Relaxed structures from a DFT study of H2O adsorbed on bare diamond(100), with symmetric dimers (2×1)

They can include metastable forms and reference structures, such as a clean host or a free molecule. Learned potentials proposed many of the starting structures, and made any amorphous part.

A slab (C128H18O), relaxed in r2SCAN+rVV10 with the first 64 atoms held:
147
Lattice="10.0616 0 0 0 10.0616 0 0 0 24" pbc="T T F"
H 0.001 0.067 5
H 2.516 0.067 5
H 5.032 0.066 5
H 7.547 0.067 5
H 0.001 2.549 5.038
H 2.516 2.549 5.038
H 5.032 2.549 5.038
H 7.547 2.549 5.038
H 0 5.096 5.001
H 2.516 5.096 5.001
H 5.031 5.096 5.001
H 7.546 5.096 5.001
H 0 7.579 5.038
H 2.516 7.579 5.038
H 5.031 7.579 5.038
H 7.546 7.579 5.038
C 0.001 0.481 6.013
C 2.516 0.481 6.013
C 5.032 0.481 6.013
C 7.547 0.481 6.013
C 0.001 2.103 6.038
C 2.516 2.103 6.038
C 5.032 2.103 6.038
C 7.547 2.103 6.038
C 0.001 5.511 6.014
C 2.516 5.511 6.014
C 5.031 5.511 6.014
C 7.547 5.511 6.014
C 0 7.133 6.038
C 2.516 7.133 6.038
C 5.031 7.133 6.038
C 7.547 7.133 6.038
C 1.258 0.115 6.818
C 3.774 0.115 6.818
C 6.289 0.115 6.818
C 8.805 0.115 6.818
C 1.258 5.146 6.818
C 3.774 5.146 6.818
C 6.289 5.146 6.818
C 8.804 5.146 6.818
C 1.258 2.451 6.853
C 3.774 2.451 6.853
C 6.289 2.451 6.853
C 8.805 2.451 6.853
C 1.258 7.481 6.852
C 3.774 7.481 6.853
C 6.289 7.481 6.853
C 8.804 7.481 6.853
C 1.258 3.819 7.641
C 3.774 3.819 7.641
C 6.289 3.819 7.641
C 8.804 3.819 7.641
C 1.258 8.85 7.641
C 3.774 8.85 7.641
C 6.289 8.85 7.641
C 8.804 8.85 7.641
C 1.258 1.255 7.83
C 3.774 1.255 7.829
C 6.289 1.255 7.83
C 8.805 1.255 7.829
C 1.258 6.286 7.829
C 3.774 6.286 7.83
C 6.289 6.286 7.83
C 8.804 6.286 7.83
C 0 3.821 8.565
C 2.516 3.821 8.565
C 5.032 3.821 8.565
C 7.547 3.821 8.565
C 0 8.852 8.565
C 2.516 8.851 8.565
C 5.031 8.851 8.566
C 7.547 8.852 8.566
C 0.001 1.257 8.681
C 2.516 1.258 8.681
C 5.031 1.258 8.682
C 7.547 1.257 8.681
C 0 6.288 8.681
C 2.516 6.288 8.681
C 5.032 6.288 8.681
C 7.547 6.288 8.682
C 0 2.564 9.438
C 2.516 2.565 9.438
C 5.031 2.565 9.438
C 7.547 2.564 9.438
C 0 7.596 9.438
C 2.516 7.595 9.438
C 5.032 7.595 9.438
C 7.547 7.596 9.438
C 0.001 0.014 9.601
C 2.516 0.014 9.602
C 5.031 0.014 9.602
C 7.546 0.014 9.602
C 0 5.045 9.6
C 2.516 5.045 9.6
C 5.032 5.045 9.6
C 7.547 5.045 9.601
C 1.258 2.568 10.274
C 3.774 2.569 10.275
C 6.289 2.568 10.275
C 8.805 2.566 10.275
C 1.258 7.596 10.274
C 3.774 7.595 10.275
C 6.289 7.596 10.275
C 8.804 7.598 10.275
C 1.259 0.014 10.544
C 3.773 0.014 10.546
C 6.288 0.014 10.545
C 8.804 0.014 10.544
C 1.258 5.045 10.543
C 3.774 5.045 10.542
C 6.289 5.045 10.543
C 8.804 5.045 10.543
C 1.259 1.378 11.329
C 3.774 1.378 11.329
C 6.288 1.378 11.33
C 8.804 1.378 11.329
C 1.258 6.407 11.327
C 3.774 6.408 11.325
C 6.289 6.408 11.328
C 8.804 6.408 11.328
C 1.258 3.709 11.352
C 3.774 3.709 11.35
C 6.289 3.709 11.352
C 8.804 3.709 11.353
C 1.259 8.739 11.354
C 3.774 8.738 11.354
C 6.288 8.739 11.355
C 8.804 8.739 11.354
C 0.001 1.85 12.011
C 2.517 1.856 12.002
C 5.03 1.856 12.004
C 7.546 1.851 12.011
C 0.001 3.225 12.024
C 2.516 3.23 12.029
C 5.031 3.229 12.029
C 7.547 3.225 12.025
C 0.001 6.879 12.009
C 2.516 6.875 12.014
C 5.031 6.875 12.014
C 7.547 6.879 12.01
C 2.517 8.249 12.018
C 5.03 8.249 12.019
C 0.001 8.255 12.027
C 7.546 8.254 12.027
O 3.659 0.036 14.069
H 3.405 0.82 14.566
H 3.395 9.351 14.614

A slab (C128H18O), relaxed in r2SCAN+rVV10 with the first 64 atoms held:
147
Lattice="10.0616 0 0 0 10.0616 0 0 0 24" pbc="T T F"
H 0.001 0.067 5
H 2.516 0.067 5
H 5.032 0.066 5
H 7.547 0.067 5
H 0.001 2.549 5.038
H 2.516 2.549 5.038
H 5.032 2.549 5.038
H 7.547 2.549 5.038
H 0 5.096 5.001
H 2.516 5.096 5.001
H 5.031 5.096 5.001
H 7.546 5.096 5.001
H 0 7.579 5.038
H 2.516 7.579 5.038
H 5.031 7.579 5.038
H 7.546 7.579 5.038
C 0.001 0.481 6.013
C 2.516 0.481 6.013
C 5.032 0.481 6.013
C 7.547 0.481 6.013
C 0.001 2.103 6.038
C 2.516 2.103 6.038
C 5.032 2.103 6.038
C 7.547 2.103 6.038
C 0.001 5.511 6.014
C 2.516 5.511 6.014
C 5.031 5.511 6.014
C 7.547 5.511 6.014
C 0 7.133 6.038
C 2.516 7.133 6.038
C 5.031 7.133 6.038
C 7.547 7.133 6.038
C 1.258 0.115 6.818
C 3.774 0.115 6.818
C 6.289 0.115 6.818
C 8.805 0.115 6.818
C 1.258 5.146 6.818
C 3.774 5.146 6.818
C 6.289 5.146 6.818
C 8.804 5.146 6.818
C 1.258 2.451 6.853
C 3.774 2.451 6.853
C 6.289 2.451 6.853
C 8.805 2.451 6.853
C 1.258 7.481 6.852
C 3.774 7.481 6.853
C 6.289 7.481 6.853
C 8.804 7.481 6.853
C 1.258 3.819 7.641
C 3.774 3.819 7.641
C 6.289 3.819 7.641
C 8.804 3.819 7.641
C 1.258 8.85 7.641
C 3.774 8.85 7.641
C 6.289 8.85 7.641
C 8.804 8.85 7.641
C 1.258 1.255 7.83
C 3.774 1.255 7.829
C 6.289 1.255 7.83
C 8.805 1.255 7.829
C 1.258 6.286 7.829
C 3.774 6.286 7.83
C 6.289 6.286 7.83
C 8.804 6.286 7.83
C 0 3.821 8.566
C 2.516 3.821 8.565
C 5.031 3.821 8.566
C 7.547 3.821 8.566
C 0 8.851 8.565
C 2.516 8.852 8.565
C 5.031 8.852 8.565
C 7.547 8.852 8.565
C 0.001 1.258 8.681
C 2.516 1.258 8.681
C 5.031 1.258 8.681
C 7.547 1.258 8.681
C 0 6.288 8.681
C 2.516 6.288 8.681
C 5.031 6.288 8.682
C 7.547 6.288 8.682
C 0.001 2.565 9.438
C 2.516 2.565 9.438
C 5.031 2.564 9.438
C 7.547 2.564 9.438
C 0.001 7.595 9.438
C 2.516 7.595 9.438
C 5.031 7.596 9.438
C 7.547 7.596 9.438
C 0.001 0.014 9.601
C 2.516 0.014 9.6
C 5.031 0.014 9.6
C 7.547 0.014 9.6
C 0 5.045 9.601
C 2.516 5.045 9.601
C 5.032 5.045 9.602
C 7.546 5.045 9.602
C 1.258 2.567 10.275
C 3.773 2.565 10.275
C 6.289 2.564 10.275
C 8.805 2.565 10.275
C 1.258 7.597 10.275
C 3.773 7.599 10.275
C 6.289 7.6 10.275
C 8.805 7.599 10.275
C 1.258 0.014 10.543
C 3.773 0.014 10.543
C 6.289 0.014 10.542
C 8.805 0.014 10.543
C 1.258 5.045 10.544
C 3.774 5.045 10.544
C 6.289 5.045 10.546
C 8.804 5.045 10.545
C 1.258 1.377 11.328
C 3.773 1.377 11.328
C 6.289 1.377 11.325
C 8.805 1.377 11.328
C 1.258 6.408 11.329
C 3.774 6.408 11.329
C 6.289 6.409 11.329
C 8.803 6.408 11.33
C 1.258 3.708 11.354
C 3.775 3.708 11.354
C 6.289 3.707 11.354
C 8.803 3.708 11.355
C 1.258 8.739 11.353
C 3.773 8.74 11.352
C 6.289 8.74 11.35
C 8.805 8.74 11.352
C 0.001 1.848 12.01
C 2.516 1.849 12.009
C 5.032 1.844 12.014
C 7.546 1.844 12.014
C 0 3.223 12.026
C 2.516 3.224 12.027
C 5.033 3.218 12.018
C 7.545 3.218 12.019
C 0 6.881 12.011
C 2.516 6.881 12.011
C 5.033 6.887 12.002
C 7.545 6.887 12.003
C 0.001 8.256 12.025
C 2.516 8.256 12.025
C 5.032 8.261 12.03
C 7.546 8.261 12.03
O 6.22 5.071 14.051
H 6.043 4.326 14.633
H 6.054 5.856 14.581

A slab (C128H18O), relaxed in r2SCAN+rVV10 with the first 64 atoms held:
147
Lattice="10.0616 0 0 0 10.0616 0 0 0 24" pbc="T T F"
H 0.001 0.067 5
H 2.516 0.067 5
H 5.032 0.066 5
H 7.547 0.067 5
H 0.001 2.549 5.038
H 2.516 2.549 5.038
H 5.032 2.549 5.038
H 7.547 2.549 5.038
H 0 5.096 5.001
H 2.516 5.096 5.001
H 5.031 5.096 5.001
H 7.546 5.096 5.001
H 0 7.579 5.038
H 2.516 7.579 5.038
H 5.031 7.579 5.038
H 7.546 7.579 5.038
C 0.001 0.481 6.013
C 2.516 0.481 6.013
C 5.032 0.481 6.013
C 7.547 0.481 6.013
C 0.001 2.103 6.038
C 2.516 2.103 6.038
C 5.032 2.103 6.038
C 7.547 2.103 6.038
C 0.001 5.511 6.014
C 2.516 5.511 6.014
C 5.031 5.511 6.014
C 7.547 5.511 6.014
C 0 7.133 6.038
C 2.516 7.133 6.038
C 5.031 7.133 6.038
C 7.547 7.133 6.038
C 1.258 0.115 6.818
C 3.774 0.115 6.818
C 6.289 0.115 6.818
C 8.805 0.115 6.818
C 1.258 5.146 6.818
C 3.774 5.146 6.818
C 6.289 5.146 6.818
C 8.804 5.146 6.818
C 1.258 2.451 6.853
C 3.774 2.451 6.853
C 6.289 2.451 6.853
C 8.805 2.451 6.853
C 1.258 7.481 6.852
C 3.774 7.481 6.853
C 6.289 7.481 6.853
C 8.804 7.481 6.853
C 1.258 3.819 7.641
C 3.774 3.819 7.641
C 6.289 3.819 7.641
C 8.804 3.819 7.641
C 1.258 8.85 7.641
C 3.774 8.85 7.641
C 6.289 8.85 7.641
C 8.804 8.85 7.641
C 1.258 1.255 7.83
C 3.774 1.255 7.829
C 6.289 1.255 7.83
C 8.805 1.255 7.829
C 1.258 6.286 7.829
C 3.774 6.286 7.83
C 6.289 6.286 7.83
C 8.804 6.286 7.83
C 0 3.821 8.565
C 2.516 3.821 8.565
C 5.032 3.821 8.565
C 7.546 3.821 8.565
C 0 8.851 8.566
C 2.516 8.851 8.566
C 5.031 8.852 8.566
C 7.547 8.852 8.565
C 0 1.258 8.682
C 2.516 1.258 8.682
C 5.031 1.257 8.682
C 7.547 1.257 8.681
C 0 6.288 8.681
C 2.516 6.288 8.681
C 5.032 6.288 8.682
C 7.546 6.288 8.681
C 0 2.565 9.438
C 2.516 2.565 9.438
C 5.031 2.564 9.438
C 7.547 2.564 9.438
C 0 7.595 9.438
C 2.516 7.595 9.438
C 5.031 7.596 9.438
C 7.547 7.596 9.438
C 0.001 0.014 9.602
C 2.516 0.014 9.602
C 5.031 0.014 9.602
C 7.547 0.014 9.601
C 0 5.045 9.6
C 2.516 5.045 9.6
C 5.031 5.045 9.601
C 7.547 5.045 9.601
C 1.258 2.569 10.274
C 3.774 2.568 10.275
C 6.289 2.566 10.275
C 8.804 2.568 10.275
C 1.258 7.595 10.274
C 3.774 7.596 10.275
C 6.289 7.598 10.275
C 8.804 7.596 10.274
C 1.258 0.014 10.546
C 3.773 0.014 10.545
C 6.289 0.014 10.544
C 8.805 0.014 10.544
C 1.258 5.045 10.542
C 3.774 5.045 10.543
C 6.289 5.045 10.543
C 8.804 5.045 10.543
C 1.258 1.378 11.329
C 3.773 1.378 11.33
C 6.289 1.378 11.329
C 8.805 1.378 11.329
C 1.258 6.407 11.325
C 3.774 6.408 11.328
C 6.289 6.408 11.328
C 8.804 6.407 11.328
C 1.258 3.709 11.35
C 3.774 3.709 11.352
C 6.289 3.709 11.353
C 8.804 3.709 11.352
C 1.258 8.739 11.354
C 3.773 8.739 11.355
C 6.289 8.739 11.354
C 8.805 8.739 11.354
C 7.547 1.85 12.011
C 0.002 1.856 12.003
C 2.514 1.856 12.003
C 5.031 1.851 12.011
C 0.001 3.23 12.029
C 2.515 3.23 12.03
C 5.031 3.225 12.025
C 7.547 3.225 12.025
C 0.001 6.875 12.013
C 2.515 6.875 12.015
C 5.031 6.879 12.01
C 7.547 6.88 12.009
C 0.002 8.25 12.019
C 2.514 8.249 12.018
C 5.031 8.254 12.027
C 7.547 8.255 12.027
O 1.23 0.042 14.076
H 0.957 0.831 14.556
H 0.893 9.364 14.591

A slab (C128H18O), relaxed in r2SCAN+rVV10 with the first 64 atoms held:
147
Lattice="10.0616 0 0 0 10.0616 0 0 0 24" pbc="T T F"
H 0.001 0.067 5
H 2.516 0.067 5
H 5.032 0.066 5
H 7.547 0.067 5
H 0.001 2.549 5.038
H 2.516 2.549 5.038
H 5.032 2.549 5.038
H 7.547 2.549 5.038
H 0 5.096 5.001
H 2.516 5.096 5.001
H 5.031 5.096 5.001
H 7.546 5.096 5.001
H 0 7.579 5.038
H 2.516 7.579 5.038
H 5.031 7.579 5.038
H 7.546 7.579 5.038
C 0.001 0.481 6.013
C 2.516 0.481 6.013
C 5.032 0.481 6.013
C 7.547 0.481 6.013
C 0.001 2.103 6.038
C 2.516 2.103 6.038
C 5.032 2.103 6.038
C 7.547 2.103 6.038
C 0.001 5.511 6.014
C 2.516 5.511 6.014
C 5.031 5.511 6.014
C 7.547 5.511 6.014
C 0 7.133 6.038
C 2.516 7.133 6.038
C 5.031 7.133 6.038
C 7.547 7.133 6.038
C 1.258 0.115 6.818
C 3.774 0.115 6.818
C 6.289 0.115 6.818
C 8.805 0.115 6.818
C 1.258 5.146 6.818
C 3.774 5.146 6.818
C 6.289 5.146 6.818
C 8.804 5.146 6.818
C 1.258 2.451 6.853
C 3.774 2.451 6.853
C 6.289 2.451 6.853
C 8.805 2.451 6.853
C 1.258 7.481 6.852
C 3.774 7.481 6.853
C 6.289 7.481 6.853
C 8.804 7.481 6.853
C 1.258 3.819 7.641
C 3.774 3.819 7.641
C 6.289 3.819 7.641
C 8.804 3.819 7.641
C 1.258 8.85 7.641
C 3.774 8.85 7.641
C 6.289 8.85 7.641
C 8.804 8.85 7.641
C 1.258 1.255 7.83
C 3.774 1.255 7.829
C 6.289 1.255 7.83
C 8.805 1.255 7.829
C 1.258 6.286 7.829
C 3.774 6.286 7.83
C 6.289 6.286 7.83
C 8.804 6.286 7.83
C 0 3.821 8.565
C 2.516 3.821 8.565
C 5.031 3.821 8.565
C 7.547 3.821 8.565
C 0 8.852 8.565
C 2.516 8.852 8.565
C 5.031 8.851 8.566
C 7.547 8.851 8.566
C 0.001 1.257 8.681
C 2.516 1.257 8.681
C 5.031 1.258 8.682
C 7.547 1.258 8.681
C 0.001 6.288 8.681
C 2.516 6.288 8.681
C 5.031 6.288 8.681
C 7.547 6.288 8.681
C 0.001 2.564 9.438
C 2.516 2.564 9.438
C 5.031 2.565 9.438
C 7.547 2.565 9.438
C 0.001 7.596 9.438
C 2.516 7.596 9.438
C 5.031 7.595 9.438
C 7.547 7.595 9.438
C 0 0.014 9.601
C 2.516 0.014 9.601
C 5.032 0.014 9.602
C 7.546 0.014 9.602
C 0.001 5.045 9.6
C 2.516 5.045 9.6
C 5.031 5.045 9.6
C 7.547 5.045 9.6
C 1.258 2.566 10.275
C 3.773 2.568 10.275
C 6.289 2.569 10.275
C 8.805 2.568 10.275
C 1.258 7.597 10.275
C 3.773 7.596 10.275
C 6.289 7.595 10.275
C 8.805 7.596 10.275
C 1.258 0.014 10.544
C 3.774 0.014 10.545
C 6.289 0.014 10.546
C 8.804 0.014 10.544
C 1.258 5.045 10.543
C 3.773 5.045 10.543
C 6.289 5.045 10.542
C 8.805 5.045 10.543
C 1.258 1.378 11.329
C 3.775 1.378 11.33
C 6.289 1.378 11.329
C 8.804 1.378 11.329
C 1.258 6.408 11.328
C 3.773 6.408 11.328
C 6.289 6.407 11.326
C 8.805 6.407 11.327
C 1.258 3.709 11.353
C 3.773 3.709 11.352
C 6.289 3.709 11.35
C 8.805 3.709 11.352
C 1.258 8.739 11.354
C 3.775 8.739 11.355
C 6.289 8.738 11.354
C 8.803 8.739 11.354
C 0 1.85 12.011
C 2.516 1.851 12.011
C 5.033 1.856 12.004
C 7.545 1.856 12.002
C 0.001 3.225 12.024
C 2.516 3.225 12.025
C 5.032 3.229 12.029
C 7.547 3.23 12.03
C 0.001 6.879 12.009
C 2.516 6.879 12.01
C 5.032 6.875 12.014
C 7.547 6.875 12.014
C 5.033 8.249 12.019
C 7.545 8.249 12.018
C 0 8.254 12.027
C 2.516 8.254 12.026
O 6.381 0.038 14.062
H 6.592 0.823 14.577
H 6.606 9.354 14.628

A slab (C128H18O), relaxed in r2SCAN+rVV10 with the first 64 atoms held:
147
Lattice="10.0616 0 0 0 10.0616 0 0 0 24" pbc="T T F"
H 0.001 0.067 5
H 2.516 0.067 5
H 5.032 0.066 5
H 7.547 0.067 5
H 0.001 2.549 5.038
H 2.516 2.549 5.038
H 5.032 2.549 5.038
H 7.547 2.549 5.038
H 0 5.096 5.001
H 2.516 5.096 5.001
H 5.031 5.096 5.001
H 7.546 5.096 5.001
H 0 7.579 5.038
H 2.516 7.579 5.038
H 5.031 7.579 5.038
H 7.546 7.579 5.038
C 0.001 0.481 6.013
C 2.516 0.481 6.013
C 5.032 0.481 6.013
C 7.547 0.481 6.013
C 0.001 2.103 6.038
C 2.516 2.103 6.038
C 5.032 2.103 6.038
C 7.547 2.103 6.038
C 0.001 5.511 6.014
C 2.516 5.511 6.014
C 5.031 5.511 6.014
C 7.547 5.511 6.014
C 0 7.133 6.038
C 2.516 7.133 6.038
C 5.031 7.133 6.038
C 7.547 7.133 6.038
C 1.258 0.115 6.818
C 3.774 0.115 6.818
C 6.289 0.115 6.818
C 8.805 0.115 6.818
C 1.258 5.146 6.818
C 3.774 5.146 6.818
C 6.289 5.146 6.818
C 8.804 5.146 6.818
C 1.258 2.451 6.853
C 3.774 2.451 6.853
C 6.289 2.451 6.853
C 8.805 2.451 6.853
C 1.258 7.481 6.852
C 3.774 7.481 6.853
C 6.289 7.481 6.853
C 8.804 7.481 6.853
C 1.258 3.819 7.641
C 3.774 3.819 7.641
C 6.289 3.819 7.641
C 8.804 3.819 7.641
C 1.258 8.85 7.641
C 3.774 8.85 7.641
C 6.289 8.85 7.641
C 8.804 8.85 7.641
C 1.258 1.255 7.83
C 3.774 1.255 7.829
C 6.289 1.255 7.83
C 8.805 1.255 7.829
C 1.258 6.286 7.829
C 3.774 6.286 7.83
C 6.289 6.286 7.83
C 8.804 6.286 7.83
C 0.001 3.821 8.564
C 2.516 3.821 8.565
C 5.031 3.821 8.564
C 7.547 3.821 8.562
C 5.035 8.85 8.57
C 10.059 8.849 8.57
C 2.516 8.851 8.565
C 7.547 8.851 8.564
C 0.001 1.257 8.68
C 2.516 1.257 8.681
C 5.031 1.257 8.68
C 7.547 1.258 8.679
C 2.516 6.289 8.681
C 5.034 6.29 8.685
C 7.547 6.289 8.68
C 10.06 6.29 8.684
C 0.001 2.564 9.437
C 2.516 2.564 9.438
C 5.031 2.564 9.437
C 7.547 2.565 9.435
C 2.516 7.595 9.437
C 7.547 7.594 9.438
C 5.042 7.594 9.452
C 10.052 7.594 9.452
C 0 0.014 9.599
C 2.516 0.014 9.6
C 5.032 0.014 9.599
C 7.547 0.015 9.595
C 0.001 5.044 9.597
C 2.516 5.045 9.6
C 5.031 5.044 9.598
C 7.547 5.043 9.593
C 1.258 2.567 10.274
C 3.774 2.567 10.274
C 6.29 2.569 10.271
C 8.804 2.569 10.271
C 1.257 7.597 10.276
C 3.775 7.597 10.276
C 6.317 7.596 10.298
C 8.777 7.596 10.298
C 1.258 0.013 10.542
C 3.774 0.013 10.543
C 6.29 0.013 10.536
C 8.803 0.013 10.536
C 1.258 5.045 10.542
C 3.774 5.045 10.542
C 6.29 5.046 10.533
C 8.804 5.046 10.533
C 1.258 1.377 11.328
C 3.774 1.377 11.328
C 6.289 1.376 11.326
C 8.804 1.376 11.326
C 6.288 3.71 11.347
C 8.805 3.71 11.347
C 1.256 6.409 11.327
C 3.776 6.409 11.327
C 6.304 6.41 11.315
C 8.789 6.41 11.315
C 6.306 8.739 11.346
C 8.787 8.739 11.346
C 1.259 3.709 11.352
C 3.773 3.709 11.352
C 1.256 8.739 11.351
C 3.776 8.739 11.351
C 0 1.851 12.008
C 2.516 1.85 12.01
C 5.032 1.851 12.008
C 7.547 1.856 11.997
C 0 3.226 12.023
C 2.516 3.225 12.025
C 5.032 3.226 12.023
C 7.547 3.234 12.032
C 2.516 6.881 12.011
C 5.042 6.881 11.998
C 10.052 6.881 11.998
C 2.516 8.255 12.026
C 5.041 8.257 12.014
C 10.052 8.257 12.014
C 7.547 6.762 12.153
C 7.547 8.373 12.162
H 7.547 8.762 13.179
H 7.544 5.3 13.44
O 7.547 6.267 13.46
